Relaxed surfaces of K2Rh3Te6 (C2/m)

Miller indices refer to the conventional cell with roughly a = 6.9 Å, b = 12.0 Å, c = 8.5 Å, beta = 105.8°. A slab's termination, or an adsorbate's site, needn't be the most stable one. Unless it was free, the lattice is the bulk crystal's, which may come from another functional.

A (001) slab (4 K, 6 Rh and 12 Te atoms), relaxed in RPBE:
22
Lattice="6.998 0 0 3.4902 6.0656 0 0 0 32.3526" pbc="T T F"
K 1.755 1.02 8.218
Te 4.116 1.008 10.631
Te 7.564 3.058 10.632
Te 4.063 5.023 10.61
Rh 6.429 1.009 11.99
Rh 2.909 3.016 11.99
Rh 6.409 5.061 11.991
Te 1.752 1.003 13.348
Te 5.248 3.029 13.361
Te 8.749 5.049 13.36
K 4.086 0.999 16.177
K 7.584 3.023 16.175
Te 6.422 0.992 18.992
Te 2.92 3.019 19.004
Te 6.412 5.038 18.992
Rh 1.763 1.006 20.362
Rh 5.241 3.012 20.362
Rh 8.751 5.026 20.362
Te 4.106 0.964 21.721
Te 7.554 3.014 21.721
Te 4.1 5.064 21.742
K 2.917 3.002 24.135

A (001) slab with H added as an adsorbate (1 H, 4 K, 6 Rh and 12 Te atoms), relaxed in RPBE with the first 12 atoms held:
23
Lattice="6.998 0 0 3.4902 6.0656 0 0 0 32.3526" pbc="T T F"
K 1.755 1.02 6.968
Te 4.116 1.008 9.381
Te 7.564 3.058 9.382
Te 4.063 5.023 9.36
Rh 6.429 1.009 10.74
Rh 2.909 3.016 10.74
Rh 6.409 5.061 10.741
Te 1.752 1.003 12.098
Te 5.248 3.029 12.111
Te 8.749 5.049 12.11
K 4.086 0.999 14.927
K 7.584 3.023 14.925
Te 6.406 1.017 17.791
Te 2.916 3.013 17.801
Te 6.441 5.037 17.79
Rh 1.78 1.036 19.173
Rh 5.255 2.992 19.19
Rh 8.726 5.028 19.19
Te 4.103 5.072 20.343
Te 4.103 0.965 20.521
Te 7.555 3.012 20.521
H 4.148 5.152 22.127
K 2.863 2.914 22.897

A (001) slab with H added as an adsorbate (1 H, 4 K, 6 Rh and 12 Te atoms), relaxed in RPBE with the first 12 atoms held:
23
Lattice="6.998 0 0 3.4902 6.0656 0 0 0 32.3526" pbc="T T F"
K 1.755 1.02 6.968
Te 4.116 1.008 9.381
Te 7.564 3.058 9.382
Te 4.063 5.023 9.36
Rh 6.429 1.009 10.74
Rh 2.909 3.016 10.74
Rh 6.409 5.061 10.741
Te 1.752 1.003 12.098
Te 5.248 3.029 12.111
Te 8.749 5.049 12.11
K 4.086 0.999 14.927
K 7.584 3.023 14.925
Te 6.486 0.973 17.763
Te 2.893 2.971 17.772
Te 6.39 5.037 17.755
Rh 5.237 2.991 19.087
Rh 8.745 5 19.087
Rh 1.76 0.984 19.224
Te 4.296 0.947 20.522
Te 7.516 3.055 20.472
Te 4.049 4.969 20.482
H 2.31 0.867 20.763
K 2.864 2.982 22.895

A (001) slab with H added as an adsorbate (1 H, 4 K, 6 Rh and 12 Te atoms), relaxed in RPBE with the first 12 atoms held:
23
Lattice="6.998 0 0 3.4902 6.0656 0 0 0 32.3526" pbc="T T F"
K 1.755 1.02 6.968
Te 4.116 1.008 9.381
Te 7.564 3.058 9.382
Te 4.063 5.023 9.36
Rh 6.429 1.009 10.74
Rh 2.909 3.016 10.74
Rh 6.409 5.061 10.741
Te 1.752 1.003 12.098
Te 5.248 3.029 12.111
Te 8.749 5.049 12.11
K 4.086 0.999 14.927
K 7.584 3.023 14.925
Te 6.411 0.971 17.764
Te 2.908 3.031 17.78
Te 6.482 5.032 17.781
Rh 1.771 1.005 19.104
Rh 5.248 3.004 19.103
Rh 8.755 5.021 19.216
Te 4.076 1.022 20.471
Te 7.532 2.952 20.48
Te 4.325 5.051 20.58
H 9.38 5.094 20.753
K 2.867 2.981 22.9

A (001) slab with O added as an adsorbate (4 K, 1 O, 6 Rh and 12 Te atoms), relaxed in RPBE with the first 12 atoms held:
23
Lattice="6.998 0 0 3.4902 6.0656 0 0 0 32.3526" pbc="T T F"
K 1.755 1.02 6.968
Te 4.116 1.008 9.381
Te 7.564 3.058 9.382
Te 4.063 5.023 9.36
Rh 6.429 1.009 10.74
Rh 2.909 3.016 10.74
Rh 6.409 5.061 10.741
Te 1.752 1.003 12.098
Te 5.248 3.029 12.111
Te 8.749 5.049 12.11
K 4.086 0.999 14.927
K 7.584 3.023 14.925
Te 6.438 0.979 17.75
Te 2.927 3.015 17.766
Te 6.407 5.038 17.751
Rh 1.782 1.021 19.168
Rh 5.266 2.984 19.153
Rh 8.729 5.025 19.153
Te 4.094 5.037 20.378
Te 4.111 0.971 20.506
Te 7.571 3.013 20.507
O 4.048 4.957 22.285
K 2.862 2.895 23.128

A (001) slab with N added as an adsorbate (4 K, 1 N, 6 Rh and 12 Te atoms), relaxed in RPBE with the first 12 atoms held:
23
Lattice="6.998 0 0 3.4902 6.0656 0 0 0 32.3526" pbc="T T F"
K 1.755 1.02 6.968
Te 4.116 1.008 9.381
Te 7.564 3.058 9.382
Te 4.063 5.023 9.36
Rh 6.429 1.009 10.74
Rh 2.909 3.016 10.74
Rh 6.409 5.061 10.741
Te 1.752 1.003 12.098
Te 5.248 3.029 12.111
Te 8.749 5.049 12.11
K 4.086 0.999 14.927
K 7.584 3.023 14.925
Te 2.904 2.992 17.586
Te 6.592 0.981 17.807
Te 6.316 5.18 17.808
Rh 5.212 3.001 19.01
Rh 8.756 4.995 19.01
Rh 1.841 1.142 19.317
Te 4.323 0.974 20.444
Te 7.453 3.207 20.445
Te 3.772 4.495 20.715
N 1.27 0.148 20.923
K 2.089 1.57 22.935

A (001) slab (4 K, 6 Rh and 12 Te atoms), relaxed in RPBE with the first 12 atoms held:
22
Lattice="6.998 0 0 3.4902 6.0656 0 0 0 32.3526" pbc="T T F"
K 1.755 1.02 6.968
Te 4.116 1.008 9.381
Te 7.564 3.058 9.382
Te 4.063 5.023 9.36
Rh 6.429 1.009 10.74
Rh 2.909 3.016 10.74
Rh 6.409 5.061 10.741
Te 1.752 1.003 12.098
Te 5.248 3.029 12.111
Te 8.749 5.049 12.11
K 4.086 0.999 14.927
K 7.584 3.023 14.925
Te 6.451 1.004 17.754
Te 2.915 3.012 17.757
Te 6.407 5.069 17.754
Rh 5.263 3.023 19.102
Rh 8.75 5.051 19.102
Rh 1.763 1.007 19.158
Te 4.146 1.005 20.481
Te 7.569 3.069 20.481
Te 4.065 5.004 20.498
K 1.763 1.008 22.898

A (001) slab with O added as an adsorbate (4 K, 1 O, 6 Rh and 12 Te atoms), relaxed in RPBE with the first 12 atoms held:
23
Lattice="6.998 0 0 3.4902 6.0656 0 0 0 32.3526" pbc="T T F"
K 1.755 1.02 6.968
Te 4.116 1.008 9.381
Te 7.564 3.058 9.382
Te 4.063 5.023 9.36
Rh 6.429 1.009 10.74
Rh 2.909 3.016 10.74
Rh 6.409 5.061 10.741
Te 1.752 1.003 12.098
Te 5.248 3.029 12.111
Te 8.749 5.049 12.11
K 4.086 0.999 14.927
K 7.584 3.023 14.925
Te 6.416 0.967 17.755
Te 2.897 2.997 17.76
Te 6.375 5.029 17.753
Rh 8.694 5.017 19.148
Rh 1.749 1 19.177
Rh 5.245 2.969 19.15
Te 4.05 5 20.373
Te 4.099 0.97 20.509
Te 7.547 3.02 20.508
O 4.069 5.042 22.281
K 1.771 1.041 23.092

A (001) slab (4 K, 6 Rh and 12 Te atoms), relaxed in r2SCAN:
22
Lattice="6.8571 0 0 3.4103 5.9489 0 0 0 31.956" pbc="T T F"
K 1.723 0.995 8.176
Te 4.045 0.978 10.517
Te 7.41 2.995 10.518
Te 3.975 4.912 10.502
Rh 6.304 0.979 11.894
Rh 2.852 2.946 11.893
Rh 6.281 4.952 11.894
Te 1.721 0.965 13.271
Te 5.143 2.964 13.277
Te 8.579 4.939 13.277
K 4.007 0.965 15.98
K 7.439 2.949 15.976
Te 6.304 0.95 18.679
Te 2.869 2.949 18.685
Te 6.277 4.924 18.679
Rh 1.737 0.968 20.063
Rh 5.142 2.935 20.062
Rh 8.576 4.911 20.062
Te 4.036 0.919 21.438
Te 7.402 2.936 21.439
Te 4.024 4.951 21.454
K 2.866 2.92 23.78

A (001) slab with H added as an adsorbate (1 H, 4 K, 6 Rh and 12 Te atoms), relaxed in r2SCAN with the first 12 atoms held:
23
Lattice="6.8571 0 0 3.4103 5.9489 0 0 0 31.956" pbc="T T F"
K 1.723 0.995 6.926
Te 4.045 0.978 9.267
Te 7.41 2.995 9.268
Te 3.975 4.912 9.252
Rh 6.304 0.979 10.644
Rh 2.852 2.946 10.643
Rh 6.281 4.952 10.644
Te 1.721 0.965 12.021
Te 5.143 2.964 12.027
Te 8.579 4.939 12.027
K 4.007 0.965 14.73
K 7.439 2.949 14.726
Te 6.296 0.963 17.468
Te 2.861 2.978 17.471
Te 6.337 4.943 17.481
Rh 1.749 0.99 18.823
Rh 5.151 2.957 18.819
Rh 8.572 4.931 18.888
Te 4.018 0.993 20.199
Te 7.387 2.912 20.204
Te 4.279 4.971 20.343
H 9.284 5.026 20.417
K 2.808 2.933 22.554

A (001) slab with H added as an adsorbate (1 H, 4 K, 6 Rh and 12 Te atoms), relaxed in r2SCAN with the first 12 atoms held:
23
Lattice="6.8571 0 0 3.4103 5.9489 0 0 0 31.956" pbc="T T F"
K 1.723 0.995 6.926
Te 4.045 0.978 9.267
Te 7.41 2.995 9.268
Te 3.975 4.912 9.252
Rh 6.304 0.979 10.644
Rh 2.852 2.946 10.643
Rh 6.281 4.952 10.644
Te 1.721 0.965 12.021
Te 5.143 2.964 12.027
Te 8.579 4.939 12.027
K 4.007 0.965 14.73
K 7.439 2.949 14.726
Te 6.243 4.911 17.448
Te 6.349 0.922 17.455
Te 2.828 2.895 17.457
Rh 5.123 2.904 18.794
Rh 8.559 4.879 18.796
Rh 1.713 0.94 18.903
Te 7.354 2.964 20.189
Te 3.967 4.855 20.204
Te 4.243 0.891 20.269
H 2.351 0.813 20.424
K 2.791 2.868 22.535

A (001) slab with H added as an adsorbate (1 H, 4 K, 6 Rh and 12 Te atoms), relaxed in r2SCAN with the first 12 atoms held:
23
Lattice="6.8571 0 0 3.4103 5.9489 0 0 0 31.956" pbc="T T F"
K 1.723 0.995 6.926
Te 4.045 0.978 9.267
Te 7.41 2.995 9.268
Te 3.975 4.912 9.252
Rh 6.304 0.979 10.644
Rh 2.852 2.946 10.643
Rh 6.281 4.952 10.644
Te 1.721 0.965 12.021
Te 5.143 2.964 12.027
Te 8.579 4.939 12.027
K 4.007 0.965 14.73
K 7.439 2.949 14.726
Te 6.277 0.972 17.474
Te 2.867 2.944 17.475
Te 6.305 4.91 17.473
Rh 1.749 0.991 18.854
Rh 5.154 2.907 18.891
Rh 8.546 4.909 18.885
Te 4.025 4.962 20.037
Te 4.021 0.91 20.234
Te 7.405 2.92 20.235
H 4.101 5.121 21.784
K 2.865 2.912 22.51

A (001) slab with O added as an adsorbate (4 K, 1 O, 6 Rh and 12 Te atoms), relaxed in r2SCAN with the first 12 atoms held:
23
Lattice="6.8571 0 0 3.4103 5.9489 0 0 0 31.956" pbc="T T F"
K 1.723 0.995 6.926
Te 4.045 0.978 9.267
Te 7.41 2.995 9.268
Te 3.975 4.912 9.252
Rh 6.304 0.979 10.644
Rh 2.852 2.946 10.643
Rh 6.281 4.952 10.644
Te 1.721 0.965 12.021
Te 5.143 2.964 12.027
Te 8.579 4.939 12.027
K 4.007 0.965 14.73
K 7.439 2.949 14.726
Te 6.313 0.938 17.43
Te 2.866 2.945 17.444
Te 6.263 4.926 17.428
Rh 5.155 2.909 18.847
Rh 8.548 4.91 18.848
Rh 1.744 0.983 18.866
Te 4.005 4.919 20.064
Te 4.031 0.931 20.222
Te 7.412 2.937 20.222
O 3.953 4.832 21.938
K 2.805 2.809 22.776

A (001) slab with O added as an adsorbate (4 K, 1 O, 6 Rh and 12 Te atoms), relaxed in r2SCAN with the first 12 atoms held:
23
Lattice="6.8571 0 0 3.4103 5.9489 0 0 0 31.956" pbc="T T F"
K 1.723 0.995 6.926
Te 4.045 0.978 9.267
Te 7.41 2.995 9.268
Te 3.975 4.912 9.252
Rh 6.304 0.979 10.644
Rh 2.852 2.946 10.643
Rh 6.281 4.952 10.644
Te 1.721 0.965 12.021
Te 5.143 2.964 12.027
Te 8.579 4.939 12.027
K 4.007 0.965 14.73
K 7.439 2.949 14.726
Te 3.005 3.082 17.32
Te 6.361 0.899 17.469
Te 6.606 5.008 17.493
Rh 1.916 1.036 18.735
Rh 5.298 2.988 18.742
Rh 8.851 4.797 18.971
Te 7.493 2.82 20.172
Te 4.384 4.995 20.189
Te 3.841 1.604 20.348
O 8.196 5.911 20.636
K 8.934 4.638 22.565

A (001) slab (2 K, 3 Rh and 6 Te atoms), relaxed in r2SCAN+rVV10:
11
Lattice="6.8293 0 0 3.4169 5.913 0 0 0 23.6491" pbc="T T F"
K 8.539 4.922 8.098
Te 3.966 1.018 10.441
Te 7.381 2.919 10.442
Te 4.028 4.925 10.441
Rh 6.262 0.983 11.825
Rh 2.829 2.965 11.824
Rh 6.282 4.914 11.825
Te 1.729 0.948 13.208
Te 5.084 2.954 13.208
Te 8.56 4.96 13.207
K 7.401 2.957 15.551

A (001) slab with N added as an adsorbate (2 K, 1 N, 3 Rh and 6 Te atoms), relaxed in r2SCAN+rVV10 with the first 7 atoms held:
12
Lattice="-3.4124 5.913 0 -6.8293 0 0 0 0 23.6491" pbc="T T F"
K -5.119 4.922 6.848
Te -2.864 1.018 9.191
Te -6.278 2.919 9.192
Te -9.631 4.925 9.191
Rh -0.567 0.983 10.575
Rh -4 2.965 10.574
Rh -7.376 4.914 10.575
Te -5.021 0.964 11.931
Te -1.772 3.031 11.931
N -1.012 0.215 12.338
Te -5.408 4.426 12.256
K -7.121 1.462 14.444

A (001) slab with N added as an adsorbate (2 K, 1 N, 3 Rh and 6 Te atoms), relaxed in r2SCAN+rVV10 with the first 7 atoms held:
12
Lattice="-3.4124 5.913 0 -6.8293 0 0 0 0 23.6491" pbc="T T F"
K -5.119 4.922 6.848
Te -2.864 1.018 9.191
Te -6.278 2.919 9.192
Te -9.631 4.925 9.191
Rh -0.567 0.983 10.575
Rh -4 2.965 10.574
Rh -7.376 4.914 10.575
Te -1.726 2.95 11.949
Te -5.102 0.952 11.976
Te -5.104 4.942 11.95
N -5.136 1.006 13.849
K -6.4 3.194 14.589

A (001) slab (2 K, 3 Rh and 6 Te atoms), relaxed in r2SCAN+rVV10 with the first 7 atoms held:
11
Lattice="-3.4124 5.913 0 -6.8293 0 0 0 0 23.6491" pbc="T T F"
K -5.119 4.922 6.848
Te -2.864 1.018 9.191
Te -6.278 2.919 9.192
Te -9.631 4.925 9.191
Rh -0.567 0.983 10.575
Rh -4 2.965 10.574
Rh -7.376 4.914 10.575
Te -5.084 0.978 11.958
Te -1.728 2.983 11.958
Te -5.135 4.899 11.954
K -0.57 0.978 14.332

A (001) slab with O added as an adsorbate (2 K, 1 O, 3 Rh and 6 Te atoms), relaxed in r2SCAN+rVV10 with the first 7 atoms held:
12
Lattice="-3.4124 5.913 0 -6.8293 0 0 0 0 23.6491" pbc="T T F"
K -5.119 4.922 6.848
Te -2.864 1.018 9.191
Te -6.278 2.919 9.192
Te -9.631 4.925 9.191
Rh -0.567 0.983 10.575
Rh -4 2.965 10.574
Rh -7.376 4.914 10.575
Te -5.114 0.972 11.806
Te -1.73 2.953 11.955
Te -5.106 4.946 11.955
O -5.158 1.043 13.68
K -6.319 3.067 14.507

A (001) slab with O added as an adsorbate (2 K, 1 O, 3 Rh and 6 Te atoms), relaxed in r2SCAN+rVV10 with the first 7 atoms held:
12
Lattice="-3.4124 5.913 0 -6.8293 0 0 0 0 23.6491" pbc="T T F"
K -5.119 4.922 6.848
Te -2.864 1.018 9.191
Te -6.278 2.919 9.192
Te -9.631 4.925 9.191
Rh -0.567 0.983 10.575
Rh -4 2.965 10.574
Rh -7.376 4.914 10.575
Te -5.103 0.979 11.803
Te -1.721 2.976 11.954
Te -5.128 4.909 11.955
O -5.152 0.985 13.677
K -0.652 0.987 14.486

A (001) slab with N added as an adsorbate (2 K, 1 N, 3 Rh and 6 Te atoms), relaxed in HSE06+D4 with the first 7 atoms held:
12
Lattice="-3.4124 5.913 0 -6.8293 0 0 0 0 23.6491" pbc="T T F"
K -5.119 4.922 6.848
Te -2.864 1.018 9.191
Te -6.278 2.919 9.192
Te -9.631 4.925 9.191
Rh -0.567 0.983 10.575
Rh -4 2.965 10.574
Rh -7.376 4.914 10.575
Te -5.033 0.966 11.9
Te -1.765 3.021 11.9
Te -5.42 4.405 12.242
N -1.034 0.177 12.292
K -7.137 1.425 14.391

A (001) slab with N added as an adsorbate (2 K, 1 N, 3 Rh and 6 Te atoms), relaxed in HSE06+D4 with the first 7 atoms held:
12
Lattice="-3.4124 5.913 0 -6.8293 0 0 0 0 23.6491" pbc="T T F"
K -5.119 4.922 6.848
Te -2.864 1.018 9.191
Te -6.278 2.919 9.192
Te -9.631 4.925 9.191
Rh -0.567 0.983 10.575
Rh -4 2.965 10.574
Rh -7.376 4.914 10.575
Te -5.071 0.904 11.927
Te -1.717 2.945 11.91
Te -5.105 4.932 11.914
N -5.11 0.964 13.785
K -6.375 3.157 14.514

A (001) slab (2 K, 3 Rh and 6 Te atoms), relaxed in RPBE:
11
Lattice="6.998 0 0 3.4902 6.0656 0 0 0 23.9563" pbc="T T F"
K 1.756 1.009 8.205
Te 4.114 1.007 10.622
Te 7.563 3.056 10.606
Te 4.061 5.024 10.607
Rh 6.417 1.005 11.978
Rh 2.914 3.008 11.978
Rh 6.411 5.069 11.978
Te 1.721 1.004 13.334
Te 5.265 3.052 13.349
Te 8.76 5.02 13.351
K 4.079 1.002 15.752

A (001) slab with N added as an adsorbate (4 K, 1 N, 6 Rh and 12 Te atoms), relaxed in r2SCAN with the first 12 atoms held:
23
Lattice="6.8571 0 0 3.4103 5.9489 0 0 0 31.956" pbc="T T F"
K 1.723 0.995 6.926
Te 4.045 0.978 9.267
Te 7.41 2.995 9.268
Te 3.975 4.912 9.252
Rh 6.304 0.979 10.644
Rh 2.852 2.946 10.643
Rh 6.281 4.952 10.644
Te 1.721 0.965 12.021
Te 5.143 2.964 12.027
Te 8.579 4.939 12.027
K 4.007 0.965 14.73
K 7.439 2.949 14.726
Te 3.007 3.127 17.278
Te 6.353 0.94 17.53
Te 6.613 5.052 17.552
Rh 1.899 1.145 18.739
Rh 5.249 3.079 18.744
Rh 8.814 4.889 19.042
Te 7.439 2.867 20.19
Te 4.403 5.088 20.203
Te 3.863 1.607 20.443
N 8.249 5.873 20.651
K 9.06 4.468 22.617

A (001) slab with N added as an adsorbate (4 K, 1 N, 6 Rh and 12 Te atoms), relaxed in r2SCAN with the first 12 atoms held:
23
Lattice="6.8571 0 0 3.4103 5.9489 0 0 0 31.956" pbc="T T F"
K 1.723 0.995 6.926
Te 4.045 0.978 9.267
Te 7.41 2.995 9.268
Te 3.975 4.912 9.252
Rh 6.304 0.979 10.644
Rh 2.852 2.946 10.643
Rh 6.281 4.952 10.644
Te 1.721 0.965 12.021
Te 5.143 2.964 12.027
Te 8.579 4.939 12.027
K 4.007 0.965 14.73
K 7.439 2.949 14.726
Te 6.318 0.928 17.443
Te 2.864 2.941 17.443
Te 6.254 4.925 17.444
Rh 5.148 2.92 18.831
Rh 8.563 4.909 18.832
Rh 1.726 0.951 18.864
Te 4.041 0.94 20.206
Te 7.415 2.95 20.206
Te 3.99 4.887 20.241
N 4.006 4.92 22.114
K 1.85 1.154 22.823

A (001) slab (4 K, 6 Rh and 12 Te atoms), relaxed in r2SCAN with the first 12 atoms held:
22
Lattice="6.8571 0 0 3.4103 5.9489 0 0 0 31.956" pbc="T T F"
K 1.723 0.995 6.926
Te 4.045 0.978 9.267
Te 7.41 2.995 9.268
Te 3.975 4.912 9.252
Rh 6.304 0.979 10.644
Rh 2.852 2.946 10.643
Rh 6.281 4.952 10.644
Te 1.721 0.965 12.021
Te 5.143 2.964 12.027
Te 8.579 4.939 12.027
K 4.007 0.965 14.73
K 7.439 2.949 14.726
Te 6.299 0.932 17.435
Te 2.865 2.981 17.436
Te 6.319 4.93 17.439
Rh 1.741 0.965 18.792
Rh 5.164 2.942 18.793
Rh 8.582 4.928 18.865
Te 3.997 1.01 20.192
Te 7.42 2.891 20.192
Te 4.075 4.925 20.209
K 8.571 4.931 22.55

A (001) slab with O added as an adsorbate (4 K, 1 O, 6 Rh and 12 Te atoms), relaxed in r2SCAN with the first 12 atoms held:
23
Lattice="6.8571 0 0 3.4103 5.9489 0 0 0 31.956" pbc="T T F"
K 1.723 0.995 6.926
Te 4.045 0.978 9.267
Te 7.41 2.995 9.268
Te 3.975 4.912 9.252
Rh 6.304 0.979 10.644
Rh 2.852 2.946 10.643
Rh 6.281 4.952 10.644
Te 1.721 0.965 12.021
Te 5.143 2.964 12.027
Te 8.579 4.939 12.027
K 4.007 0.965 14.73
K 7.439 2.949 14.726
Te 6.317 0.93 17.441
Te 2.882 2.969 17.442
Te 6.305 4.924 17.445
Rh 1.762 0.981 18.85
Rh 5.185 2.912 18.85
Rh 8.564 4.921 18.889
Te 4.048 4.918 20.067
Te 4.018 0.984 20.232
Te 7.441 2.903 20.232
O 4.016 4.92 21.944
K 8.542 4.923 22.75

A (001) slab with CO added as an adsorbate (1 C, 2 K, 1 O, 3 Rh and 6 Te atoms), relaxed in RPBE with the first 7 atoms held:
13
Lattice="6.998 0 0 3.4902 6.0656 0 0 0 23.9563" pbc="T T F"
K 1.756 1.009 6.955
Te 4.114 1.007 9.372
Te 7.563 3.056 9.356
Te 4.061 5.024 9.357
Rh 6.417 1.005 10.728
Rh 2.914 3.008 10.728
Rh 6.411 5.069 10.728
Te 1.722 1.007 12.082
Te 5.262 3.05 12.089
Te 8.763 5.023 12.094
K 4.058 0.966 14.571
C 5.519 3.488 15.669
O 6.084 4.473 15.861

A (001) slab with CO added as an adsorbate (1 C, 2 K, 1 O, 3 Rh and 6 Te atoms), relaxed in RPBE with the first 7 atoms held:
13
Lattice="6.998 0 0 3.4902 6.0656 0 0 0 23.9563" pbc="T T F"
K 1.756 1.009 6.955
Te 4.114 1.007 9.372
Te 7.563 3.056 9.356
Te 4.061 5.024 9.357
Rh 6.417 1.005 10.728
Rh 2.914 3.008 10.728
Rh 6.411 5.069 10.728
Te 1.724 1.004 12.086
Te 5.262 3.049 12.1
Te 8.758 5.024 12.1
K 4.066 0.999 14.586
C 2.88 0.894 17.617
O 2.281 0.85 18.593

A (001) slab with CO added as an adsorbate (1 C, 4 K, 1 O, 6 Rh and 12 Te atoms), relaxed in r2SCAN with the first 12 atoms held:
24
Lattice="6.8571 0 0 3.4103 5.9489 0 0 0 31.956" pbc="T T F"
K 1.723 0.995 6.926
Te 4.045 0.978 9.267
Te 7.41 2.995 9.268
Te 3.975 4.912 9.252
Rh 6.304 0.979 10.644
Rh 2.852 2.946 10.643
Rh 6.281 4.952 10.644
Te 1.721 0.965 12.021
Te 5.143 2.964 12.027
Te 8.579 4.939 12.027
K 4.007 0.965 14.73
K 7.439 2.949 14.726
Te 6.305 0.941 17.438
Te 2.862 2.931 17.444
Te 6.275 4.917 17.439
Rh 1.733 0.956 18.835
Rh 5.144 2.917 18.819
Rh 8.565 4.901 18.818
Te 4.037 0.913 20.202
Te 7.401 2.931 20.204
Te 4.013 4.928 20.194
K 2.864 2.906 22.637
C 4.338 5.424 23.426
O 1.492 0.459 23.551

A (001) slab (4 K, 6 Rh and 12 Te atoms), relaxed in r2SCAN+rVV10:
22
Lattice="6.8293 0 0 3.4169 5.913 0 0 0 31.7382" pbc="T T F"
K 8.529 4.92 8.099
Te 3.965 1.014 10.447
Te 7.38 2.914 10.447
Te 4.027 4.92 10.434
Rh 6.252 0.972 11.828
Rh 2.839 2.956 11.828
Rh 6.279 4.921 11.827
Te 1.701 0.967 13.212
Te 5.117 2.962 13.213
Te 8.552 4.921 13.212
K 3.987 0.98 15.869
K 7.402 2.953 15.869
Te 6.272 0.971 18.525
Te 2.858 2.966 18.526
Te 6.254 4.925 18.526
Rh 1.721 0.976 19.91
Rh 5.136 2.961 19.91
Rh 8.527 4.925 19.911
Te 4.009 1.019 21.291
Te 7.424 2.919 21.291
Te 3.95 4.925 21.304
K 6.277 4.926 23.639

A (131) slab (8 K, 12 Rh and 24 Te atoms), relaxed in r2SCAN+rVV10:
44
Lattice="10.086 0 0 4.6295 10.8823 0 0 0 25.1299" pbc="T T F"
Te 4.92 1.117 7.669
K 8.388 1.582 7.736
K 10.061 5.585 7.734
Te 8.033 8.403 7.74
Te 6.662 4.651 8.295
Te 1.825 2.475 8.443
Rh 4.263 3.563 8.434
Rh 5.81 7.153 8.431
Rh 7.294 10.834 8.392
Te 3.411 6.061 8.478
Te 4.93 9.649 8.482
K 5.986 0.769 10.85
K 9.013 7.855 10.899
Te 7.165 10.876 10.935
Te 4.075 3.64 10.952
Te 5.619 7.223 10.951
Rh 1.717 2.489 11.148
Rh 3.234 6.114 11.178
Rh 4.81 9.732 11.178
Te 9.366 1.385 11.315
Te 10.896 4.988 11.293
Te 12.458 8.64 11.299
Te 1.56 2.54 13.815
Te 3.098 6.167 13.831
Te 4.66 9.82 13.837
Rh 9.21 1.436 13.982
Rh 10.746 5.076 13.951
Rh 12.321 8.693 13.952
Te 6.851 0.285 14.178
Te 8.391 3.932 14.195
K 6.543 6.952 14.231
Te 9.937 7.584 14.179
K 4.94 3.156 14.28
Te 10.626 5.158 16.648
Rh 6.663 0.362 16.696
Te 9.102 1.45 16.687
Rh 8.262 3.973 16.738
Rh 9.746 7.654 16.699
Te 12.145 8.746 16.651
Te 8.894 10.156 16.835
K 2.538 2.343 17.394
Te 7.522 6.404 17.39
K 5.495 9.222 17.396
Te 6.006 2.808 17.461

A (130) slab (8 K, 12 Rh and 24 Te atoms), relaxed in r2SCAN+rVV10:
44
Lattice="8.4017 0 0 -2.7673 11.4978 0 0 0 29.0814" pbc="T T F"
K -1.517 8.786 7.97
Te 5.191 0.242 8.427
Te 4.267 4.078 8.439
Te 3.603 7.966 8.737
Rh 3.533 1.871 9.626
Rh 2.578 5.712 9.582
Rh 1.686 9.52 9.578
Te 1.471 3.408 10.332
Te 0.533 7.24 10.347
Te -0.348 11.061 10.348
K 7.591 0.688 10.799
K 6.604 4.76 10.797
Te 3.433 5.909 11.949
Te 4.412 2.074 11.999
Te 2.521 9.715 11.965
Rh 2.456 3.63 12.839
Rh 1.501 7.45 12.864
Rh 0.606 11.303 12.858
Te 1.349 1.354 13.737
Te 0.443 5.146 13.731
Te -0.489 9.016 13.743
K 5.657 6.342 14.529
K 4.689 10.343 14.552
Te 4.269 0.041 15.35
Te 3.363 3.834 15.345
Te 2.433 7.669 15.339
Rh 2.256 1.557 16.243
Rh 1.339 5.382 16.224
Rh 0.444 9.235 16.217
Te 0.3 3.113 17.083
Te -0.576 6.97 17.117
Te -1.488 10.776 17.132
K 6.509 0.427 18.285
K 5.523 4.499 18.282
Te 3.241 1.779 18.749
Te 2.293 5.624 18.733
Te 1.412 9.445 18.735
Rh 1.179 3.316 19.456
Rh 0.259 7.165 19.504
Rh -0.633 10.973 19.499
Te -1.658 8.719 20.344
Te 0.445 1.109 20.643
Te -0.479 4.945 20.654
K 3.461 7.899 21.111

A (10-1) slab (8 K, 12 Rh and 24 Te atoms), relaxed in r2SCAN+rVV10:
44
Lattice="9.2842 0 0 0 11.83 0 0 0 25.12" pbc="T T F"
Te 4.37 1.963 7.736
K 1.394 3.768 7.719
K 1.394 8.062 7.719
Te 4.37 9.867 7.736
Te 4.197 5.915 8.201
Rh 5.974 0 8.424
Rh 5.964 3.951 8.391
Te 7.762 5.915 8.414
Rh 5.964 7.879 8.391
Te 7.729 1.972 8.479
Te 7.729 9.858 8.479
K 3.233 2.055 10.9
Te 6.126 3.964 10.912
Te 6.126 7.866 10.912
K 3.233 9.775 10.9
Te 6.105 0 10.968
Rh 7.874 5.915 11.125
Rh 7.84 1.986 11.177
Rh 7.84 9.844 11.177
Te 0.37 0 11.334
Te 0.371 3.947 11.284
Te 0.371 7.883 11.284
Te 8.006 1.968 13.836
Te 8.007 5.915 13.786
Te 8.006 9.862 13.836
Rh 0.537 3.929 13.943
Rh 0.537 7.901 13.943
Rh 0.502 0 13.995
Te 2.25 1.951 14.208
K 5.144 3.86 14.22
Te 2.271 5.915 14.152
K 5.144 7.97 14.22
Te 2.25 9.879 14.208
Te 0.648 3.943 16.641
Te 0.648 7.887 16.641
Te 0.615 0 16.706
Rh 2.413 1.964 16.729
Rh 2.403 5.915 16.696
Rh 2.413 9.866 16.729
Te 4.18 0 16.919
K 6.983 2.147 17.401
Te 4.007 3.952 17.384
Te 4.007 7.878 17.384
K 6.983 9.683 17.401
